Relaxed structures from a DFT study of cyclo[C(CH(CH3)2)CHCH2C(CH3)CHCH] adsorbed on Ru(10-15)

They can include metastable forms and reference structures, such as a clean host or a free molecule. Learned potentials proposed many of the starting structures, and made any amorphous part.

A slab (C10H15Ru100), relaxed in rev-vdW-DF2 with the first 50 atoms held:
125
Lattice="14.2115 0 0 -6.4626 11.9131 0 0 0 25" pbc="T T F"
Ru 7.378 0.919 6
Ru 6.086 3.301 6
Ru 4.793 5.684 6
Ru 3.501 8.067 6
Ru 2.208 10.449 6
Ru 0.273 0.148 6.134
Ru -1.02 2.53 6.134
Ru -2.312 4.913 6.134
Ru -3.605 7.296 6.134
Ru -4.897 9.678 6.134
Ru 4.793 1.058 6.803
Ru 3.501 3.441 6.803
Ru 2.208 5.824 6.803
Ru 0.916 8.206 6.803
Ru -0.377 10.589 6.803
Ru 11.899 0.287 6.937
Ru 10.607 2.67 6.937
Ru 9.314 5.053 6.937
Ru 8.022 7.435 6.937
Ru 6.729 9.818 6.937
Ru 2.208 1.198 7.607
Ru 0.916 3.581 7.607
Ru -0.377 5.963 7.607
Ru -1.669 8.346 7.607
Ru -2.962 10.729 7.607
Ru 9.314 0.427 7.741
Ru 8.022 2.81 7.741
Ru 6.729 5.192 7.741
Ru 5.437 7.575 7.741
Ru 4.144 9.957 7.741
Ru -0.377 1.338 8.411
Ru -1.669 3.72 8.411
Ru -2.962 6.103 8.411
Ru -4.254 8.485 8.411
Ru -5.547 10.868 8.411
Ru 6.729 0.567 8.544
Ru 5.437 2.949 8.544
Ru 4.144 5.332 8.544
Ru 2.852 7.714 8.544
Ru 1.559 10.097 8.544
Ru 11.25 1.477 9.214
Ru 9.957 3.86 9.214
Ru 8.665 6.242 9.214
Ru 7.372 8.625 9.214
Ru 6.08 11.008 9.214
Ru 4.144 0.706 9.348
Ru 2.852 3.089 9.348
Ru 1.559 5.471 9.348
Ru 0.267 7.854 9.348
Ru -1.026 10.237 9.348
Ru 8.67 1.619 10.005
Ru 7.377 4.006 10.006
Ru 6.09 6.388 10.013
Ru 4.797 8.771 10.013
Ru 3.504 11.149 10.01
Ru 1.57 0.85 10.119
Ru 0.278 3.229 10.121
Ru -1.015 5.615 10.123
Ru -2.307 7.996 10.122
Ru -3.599 10.382 10.113
Ru 6.08 1.757 10.797
Ru 4.789 4.14 10.797
Ru 3.494 6.523 10.796
Ru 2.202 8.908 10.797
Ru 0.909 11.289 10.799
Ru 11.891 3.369 10.939
Ru 10.588 5.743 10.938
Ru 9.291 8.128 10.943
Ru 8.003 10.504 10.944
Ru 13.171 0.993 10.952
Ru 2.188 4.268 11.65
Ru 0.89 6.653 11.648
Ru 10.576 1.113 11.724
Ru 3.479 1.882 11.65
Ru 9.284 3.499 11.714
Ru 8.001 5.879 11.733
Ru 6.704 8.263 11.748
Ru -0.406 9.034 11.654
Ru 5.418 10.647 11.732
Ru -1.692 11.416 11.65
Ru 0.928 2.009 12.319
Ru -0.37 4.425 12.32
Ru -1.709 6.806 12.33
Ru -3.006 9.168 12.332
Ru -4.293 11.541 12.329
Ru 7.967 1.24 12.474
Ru 6.676 3.624 12.472
Ru 5.383 6.005 12.473
Ru 4.09 8.389 12.474
Ru 2.799 10.772 12.472
Ru 11.305 4.581 13.118
Ru 9.981 6.975 13.092
Ru 8.711 9.344 13.094
Ru 7.432 11.718 13.09
Ru 5.485 1.437 13.237
Ru 12.578 2.195 13.157
Ru 4.191 3.816 13.236
Ru 2.899 6.196 13.236
Ru 1.607 8.577 13.235
Ru 0.318 10.962 13.237
H 9.426 2.403 14.67
H 11.173 0.619 15.031
C 11.444 1.678 14.964
H 1.375 1.958 15.011
H 13.79 0.102 15.144
C 10.682 4.101 15.142
C -1.11 3.41 15.157
C -2.138 4.441 15.171
H 8.668 4.896 15.247
C 12.794 2.028 15.315
C 10.315 2.638 15.287
H -0.076 3.742 15.281
H -1.823 5.447 15.465
H 9.951 6.13 15.474
C 9.664 5.075 15.68
C -0.423 1.007 15.839
C 1.011 1.513 15.954
H 1.689 0.683 16.2
H 9.998 2.464 16.343
H 1.093 2.27 16.751
H 9.579 4.988 16.782
H 12.294 0.001 17.092
C 13.297 0.44 17.181
H 7.523 11.576 17.544
H 13.255 1.245 17.932

A slab (C10H15Ru100), relaxed in rev-vdW-DF2 with the first 50 atoms held:
125
Lattice="14.2115 0 0 -6.4626 11.9131 0 0 0 25" pbc="T T F"
Ru 7.378 0.919 6
Ru 6.086 3.301 6
Ru 4.793 5.684 6
Ru 3.501 8.067 6
Ru 2.208 10.449 6
Ru 0.273 0.148 6.134
Ru -1.02 2.53 6.134
Ru -2.312 4.913 6.134
Ru -3.605 7.296 6.134
Ru -4.897 9.678 6.134
Ru 4.793 1.058 6.803
Ru 3.501 3.441 6.803
Ru 2.208 5.824 6.803
Ru 0.916 8.206 6.803
Ru -0.377 10.589 6.803
Ru 11.899 0.287 6.937
Ru 10.607 2.67 6.937
Ru 9.314 5.053 6.937
Ru 8.022 7.435 6.937
Ru 6.729 9.818 6.937
Ru 2.208 1.198 7.607
Ru 0.916 3.581 7.607
Ru -0.377 5.963 7.607
Ru -1.669 8.346 7.607
Ru -2.962 10.729 7.607
Ru 9.314 0.427 7.741
Ru 8.022 2.81 7.741
Ru 6.729 5.192 7.741
Ru 5.437 7.575 7.741
Ru 4.144 9.957 7.741
Ru -0.377 1.338 8.411
Ru -1.669 3.72 8.411
Ru -2.962 6.103 8.411
Ru -4.254 8.485 8.411
Ru -5.547 10.868 8.411
Ru 6.729 0.567 8.544
Ru 5.437 2.949 8.544
Ru 4.144 5.332 8.544
Ru 2.852 7.714 8.544
Ru 1.559 10.097 8.544
Ru 11.25 1.477 9.214
Ru 9.957 3.86 9.214
Ru 8.665 6.242 9.214
Ru 7.372 8.625 9.214
Ru 6.08 11.008 9.214
Ru 4.144 0.706 9.348
Ru 2.852 3.089 9.348
Ru 1.559 5.471 9.348
Ru 0.267 7.854 9.348
Ru -1.026 10.237 9.348
Ru 8.672 1.617 10.011
Ru 7.375 4.002 10.003
Ru 6.085 6.391 10.01
Ru 4.798 8.771 10.013
Ru 3.506 11.15 10.013
Ru 1.571 0.853 10.111
Ru 0.28 3.236 10.122
Ru -1.017 5.613 10.123
Ru -2.309 7.996 10.122
Ru -3.596 10.382 10.118
Ru 6.08 1.758 10.798
Ru 4.786 4.139 10.798
Ru 3.495 6.523 10.797
Ru 2.203 8.907 10.797
Ru 0.909 11.289 10.798
Ru 13.176 0.981 10.94
Ru 10.587 5.746 10.948
Ru 9.3 8.118 10.947
Ru 7.999 10.509 10.936
Ru 11.887 3.369 10.954
Ru 2.19 4.268 11.649
Ru -1.689 11.423 11.648
Ru 10.584 1.12 11.717
Ru 3.48 1.887 11.651
Ru 9.28 3.485 11.709
Ru 7.984 5.88 11.708
Ru 0.892 6.651 11.651
Ru 6.715 8.261 11.74
Ru -0.4 9.038 11.652
Ru 5.415 10.646 11.745
Ru 0.88 2.014 12.331
Ru -0.395 4.392 12.332
Ru -1.672 6.806 12.318
Ru -3.001 9.192 12.322
Ru -4.295 11.558 12.323
Ru 7.969 1.242 12.476
Ru 6.675 3.622 12.472
Ru 5.383 6.005 12.474
Ru 4.092 8.39 12.473
Ru 2.799 10.773 12.475
Ru 12.613 2.19 13.114
Ru 10.019 6.99 13.148
Ru 8.707 9.388 13.086
Ru 7.429 11.72 13.085
Ru 5.49 1.433 13.238
Ru 4.195 3.819 13.239
Ru 11.307 4.586 13.152
Ru 2.896 6.199 13.235
Ru 1.61 8.58 13.237
Ru 0.318 10.961 13.237
H 11.369 1.426 14.488
H 8.612 4.625 14.871
C 9.565 5.153 14.972
H -1.33 7.041 14.952
C 10.743 4.361 15.211
C -2.22 5.069 15.178
C 9.526 6.568 15.191
C -3.465 7.312 15.225
H -2.657 9.325 15.348
C 11.648 1.969 15.446
H 12.662 2.425 15.418
H 9.597 2.578 15.383
H 8.562 7.037 15.417
H -1.323 4.529 15.5
C -2.174 6.555 15.486
H -4.423 9.239 15.561
C 10.546 2.971 15.796
C -3.472 8.717 15.773
H 11.713 1.143 16.171
H -1.926 6.677 16.568
H -3.337 8.7 16.872
C 10.393 3.101 17.323
H 9.588 3.805 17.578
H 10.153 2.126 17.772
H 11.326 3.471 17.777

A slab (C10H15Ru100), relaxed in rev-vdW-DF2 with the first 50 atoms held:
125
Lattice="14.2115 0 0 -6.4626 11.9131 0 0 0 25" pbc="T T F"
Ru 7.378 0.919 6
Ru 6.086 3.301 6
Ru 4.793 5.684 6
Ru 3.501 8.067 6
Ru 2.208 10.449 6
Ru 0.273 0.148 6.134
Ru -1.02 2.53 6.134
Ru -2.312 4.913 6.134
Ru -3.605 7.296 6.134
Ru -4.897 9.678 6.134
Ru 4.793 1.058 6.803
Ru 3.501 3.441 6.803
Ru 2.208 5.824 6.803
Ru 0.916 8.206 6.803
Ru -0.377 10.589 6.803
Ru 11.899 0.287 6.937
Ru 10.607 2.67 6.937
Ru 9.314 5.053 6.937
Ru 8.022 7.435 6.937
Ru 6.729 9.818 6.937
Ru 2.208 1.198 7.607
Ru 0.916 3.581 7.607
Ru -0.377 5.963 7.607
Ru -1.669 8.346 7.607
Ru -2.962 10.729 7.607
Ru 9.314 0.427 7.741
Ru 8.022 2.81 7.741
Ru 6.729 5.192 7.741
Ru 5.437 7.575 7.741
Ru 4.144 9.957 7.741
Ru -0.377 1.338 8.411
Ru -1.669 3.72 8.411
Ru -2.962 6.103 8.411
Ru -4.254 8.485 8.411
Ru -5.547 10.868 8.411
Ru 6.729 0.567 8.544
Ru 5.437 2.949 8.544
Ru 4.144 5.332 8.544
Ru 2.852 7.714 8.544
Ru 1.559 10.097 8.544
Ru 11.25 1.477 9.214
Ru 9.957 3.86 9.214
Ru 8.665 6.242 9.214
Ru 7.372 8.625 9.214
Ru 6.08 11.008 9.214
Ru 4.144 0.706 9.348
Ru 2.852 3.089 9.348
Ru 1.559 5.471 9.348
Ru 0.267 7.854 9.348
Ru -1.026 10.237 9.348
Ru 8.672 1.618 10.01
Ru 7.375 4.002 10.003
Ru 6.085 6.391 10.011
Ru 4.799 8.771 10.013
Ru 3.506 11.15 10.013
Ru 1.571 0.853 10.111
Ru 0.28 3.236 10.122
Ru -1.017 5.613 10.123
Ru -2.309 7.997 10.122
Ru -3.596 10.383 10.118
Ru 6.08 1.758 10.798
Ru 4.786 4.139 10.798
Ru 3.495 6.523 10.797
Ru 2.203 8.907 10.797
Ru 0.909 11.289 10.798
Ru 13.176 0.982 10.94
Ru 10.587 5.746 10.948
Ru 9.3 8.118 10.948
Ru 7.999 10.509 10.936
Ru 11.886 3.369 10.954
Ru 2.19 4.268 11.649
Ru -1.689 11.424 11.648
Ru 10.584 1.12 11.717
Ru 3.48 1.888 11.651
Ru 9.28 3.485 11.709
Ru 7.985 5.88 11.709
Ru 0.893 6.651 11.651
Ru 6.715 8.262 11.74
Ru -0.4 9.039 11.651
Ru 5.415 10.646 11.745
Ru 0.879 2.014 12.331
Ru -0.395 4.391 12.332
Ru -1.672 6.807 12.317
Ru -3 9.194 12.321
Ru -4.296 11.558 12.324
Ru 7.969 1.242 12.476
Ru 6.676 3.622 12.472
Ru 5.383 6.006 12.474
Ru 4.092 8.39 12.474
Ru 2.799 10.773 12.475
Ru 12.612 2.19 13.115
Ru 11.309 4.59 13.149
Ru 8.706 9.389 13.085
Ru 7.428 11.72 13.086
Ru 5.49 1.434 13.239
Ru 4.195 3.819 13.239
Ru 2.897 6.199 13.235
Ru 10.023 6.996 13.151
Ru 1.611 8.581 13.237
Ru 0.318 10.962 13.237
H 11.329 1.46 14.478
H 8.614 4.684 14.897
H -1.294 7.038 14.912
C 9.575 5.199 14.986
C 10.746 4.389 15.211
C -2.206 5.079 15.168
C 9.559 6.613 15.208
C -3.421 7.339 15.215
H -2.584 9.342 15.296
C 11.619 1.985 15.441
H 12.642 2.423 15.418
H 9.577 2.623 15.408
H 8.606 7.097 15.447
H -1.317 4.529 15.49
C -2.137 6.566 15.463
H -4.345 9.283 15.555
C -3.397 8.749 15.748
C 10.537 3.004 15.804
H 11.669 1.151 16.158
H -1.869 6.695 16.539
H -3.232 8.741 16.843
C 10.412 3.143 17.332
H 9.622 3.86 17.597
H 10.165 2.174 17.791
H 11.358 3.501 17.768

A slab (C10H15Ru100), relaxed in rev-vdW-DF2 with the first 50 atoms held:
125
Lattice="14.2115 0 0 -6.4626 11.9131 0 0 0 25" pbc="T T F"
Ru 7.378 0.919 6
Ru 6.086 3.301 6
Ru 4.793 5.684 6
Ru 3.501 8.067 6
Ru 2.208 10.449 6
Ru 0.273 0.148 6.134
Ru -1.02 2.53 6.134
Ru -2.312 4.913 6.134
Ru -3.605 7.296 6.134
Ru -4.897 9.678 6.134
Ru 4.793 1.058 6.803
Ru 3.501 3.441 6.803
Ru 2.208 5.824 6.803
Ru 0.916 8.206 6.803
Ru -0.377 10.589 6.803
Ru 11.899 0.287 6.937
Ru 10.607 2.67 6.937
Ru 9.314 5.053 6.937
Ru 8.022 7.435 6.937
Ru 6.729 9.818 6.937
Ru 2.208 1.198 7.607
Ru 0.916 3.581 7.607
Ru -0.377 5.963 7.607
Ru -1.669 8.346 7.607
Ru -2.962 10.729 7.607
Ru 9.314 0.427 7.741
Ru 8.022 2.81 7.741
Ru 6.729 5.192 7.741
Ru 5.437 7.575 7.741
Ru 4.144 9.957 7.741
Ru -0.377 1.338 8.411
Ru -1.669 3.72 8.411
Ru -2.962 6.103 8.411
Ru -4.254 8.485 8.411
Ru -5.547 10.868 8.411
Ru 6.729 0.567 8.544
Ru 5.437 2.949 8.544
Ru 4.144 5.332 8.544
Ru 2.852 7.714 8.544
Ru 1.559 10.097 8.544
Ru 11.25 1.477 9.214
Ru 9.957 3.86 9.214
Ru 8.665 6.242 9.214
Ru 7.372 8.625 9.214
Ru 6.08 11.008 9.214
Ru 4.144 0.706 9.348
Ru 2.852 3.089 9.348
Ru 1.559 5.471 9.348
Ru 0.267 7.854 9.348
Ru -1.026 10.237 9.348
Ru 8.67 1.626 10.01
Ru 7.384 4.006 10.013
Ru 6.091 6.385 10.012
Ru 4.796 8.766 10.011
Ru 3.497 11.15 10.002
Ru 1.568 0.847 10.124
Ru 0.277 3.231 10.122
Ru -1.011 5.617 10.117
Ru -2.306 8.001 10.11
Ru -3.599 10.384 10.122
Ru 6.079 1.758 10.797
Ru 4.788 4.142 10.797
Ru 3.494 6.523 10.797
Ru 2.201 8.906 10.798
Ru 0.909 11.287 10.798
Ru 13.171 0.978 10.95
Ru 11.884 3.354 10.945
Ru 10.584 5.744 10.936
Ru 9.3 8.129 10.937
Ru 8.008 10.521 10.958
Ru 0.895 6.658 11.648
Ru -1.688 11.416 11.648
Ru 10.57 1.115 11.709
Ru 3.478 1.885 11.651
Ru 9.3 3.496 11.74
Ru 2.185 4.273 11.651
Ru 7.999 5.882 11.745
Ru 6.707 8.268 11.719
Ru -0.398 9.035 11.651
Ru 5.402 10.634 11.71
Ru 0.911 2.04 12.318
Ru -0.416 4.428 12.32
Ru -1.709 6.792 12.323
Ru -2.997 9.162 12.329
Ru -4.269 11.54 12.332
Ru 7.967 1.24 12.474
Ru 6.677 3.625 12.473
Ru 5.384 6.007 12.474
Ru 4.091 8.389 12.475
Ru 2.797 10.771 12.471
Ru 12.61 2.229 13.141
Ru 11.291 4.623 13.085
Ru 10.014 6.955 13.084
Ru 8.734 9.337 13.11
Ru 5.482 1.435 13.235
Ru 4.196 3.816 13.237
Ru 2.902 6.196 13.236
Ru 1.611 8.581 13.238
Ru 0.317 10.966 13.239
Ru 7.432 11.729 13.17
H 7.564 8.61 14.618
H 1.282 2.353 14.85
H 5.208 9.327 14.917
H 4.833 11.738 14.932
C 12.241 0.363 15.013
C 0.451 0.362 15.148
C 12.166 1.788 15.187
C -0.849 2.571 15.201
H -0.095 4.605 15.32
H 8.966 9.646 15.313
C 6.977 11.528 15.276
C 0.47 1.854 15.425
H 11.193 2.23 15.424
H -5.087 11.771 15.448
C 7.974 9.175 15.509
H -1.856 4.471 15.553
C -0.889 3.974 15.752
C 5.538 9.506 15.957
C 6.914 10.174 15.982
H 8.161 8.382 16.249
H 0.762 2.004 16.493
H 5.582 8.529 16.461
H 4.771 10.11 16.461
H -0.741 3.958 16.85
H 7.15 10.413 17.04
